Relaxed surfaces of LuSc3Sb4 (Pm-3m)

Miller indices refer to the conventional cell with roughly a = 5.9 Å. A slab's termination, or an adsorbate's site, needn't be the most stable one. Unless it was free, the lattice is the bulk crystal's, which may come from another functional.

A (100) slab (2 Lu, 8 Sb and 6 Sc atoms), relaxed in RPBE with the first 8 atoms held:
16
Lattice="6.0056 0 0 0 6.0056 0 0 0 24.2484" pbc="T T F"
Sb 0 0 6.186
Sb 3.003 3.003 6.304
Sc 3.003 0 6.507
Sc 0 3.003 6.507
Lu 0 0 9.373
Sb 3.003 0 9.373
Sb 0 3.003 9.373
Sc 3.003 3.003 9.373
Sb 3.003 3.003 12.323
Sb 0 0 12.353
Sc 3.003 0 12.414
Sc 0 3.003 12.414
Sc 3.003 3.003 15.186
Lu 0 0 15.292
Sb 3.003 0 15.502
Sb 0 3.003 15.502

A (100) slab with O added as an adsorbate (2 Lu, 1 O, 8 Sb and 6 Sc atoms), relaxed in RPBE with the first 8 atoms held:
17
Lattice="6.0056 0 0 0 6.0056 0 0 0 24.2484" pbc="T T F"
Sb 3.003 0 6.249
Sb 0 3.003 6.249
Lu 0 0 6.436
Sc 3.003 3.003 6.518
Sb 0 0 9.373
Sc 3.003 0 9.373
Sc 0 3.003 9.373
Sb 3.003 3.003 9.373
Sc 2.928 2.928 12.348
Sb 5.925 3.062 12.331
Sb 3.062 5.925 12.331
Lu 0.062 0.062 12.462
Sb 2.586 2.586 15.345
Sc 5.549 3.17 15.252
Sc 3.17 5.549 15.252
Sb 0.418 0.418 15.698
O 4.789 4.789 16.064

A (100) slab with O added as an adsorbate (2 Lu, 1 O, 8 Sb and 6 Sc atoms), relaxed in RPBE with the first 8 atoms held:
17
Lattice="6.0056 0 0 0 6.0056 0 0 0 24.2484" pbc="T T F"
Sb 0 0 6.186
Sb 3.003 3.003 6.304
Sc 3.003 0 6.507
Sc 0 3.003 6.507
Lu 0 0 9.373
Sb 3.003 0 9.373
Sb 0 3.003 9.373
Sc 3.003 3.003 9.373
Sb 2.932 3.047 12.336
Sc 3.039 0.033 12.39
Sc 5.934 2.949 12.382
Sb 0.043 5.949 12.378
Sc 2.538 3.118 15.259
Sb 5.585 2.731 15.385
Lu 0.355 5.728 15.361
Sb 3.464 0.374 15.585
O 2.02 4.743 16.208

A (100) slab (2 Lu, 8 Sb and 6 Sc atoms), relaxed in RPBE with the first 8 atoms held:
16
Lattice="6.0056 0 0 0 6.0056 0 0 0 24.2484" pbc="T T F"
Sb 3.003 0 6.249
Sb 0 3.003 6.249
Lu 0 0 6.436
Sc 3.003 3.003 6.518
Sb 0 0 9.373
Sc 3.003 0 9.373
Sc 0 3.003 9.373
Sb 3.003 3.003 9.373
Sb 3.005 0.006 12.317
Sb 0.006 3.005 12.317
Lu 0.002 0.002 12.446
Sc 3.009 3.009 12.395
Sc 3.001 0.014 15.196
Sc 0.014 3.001 15.196
Sb 3.016 3.016 15.43
Sb 6.004 6.004 15.586
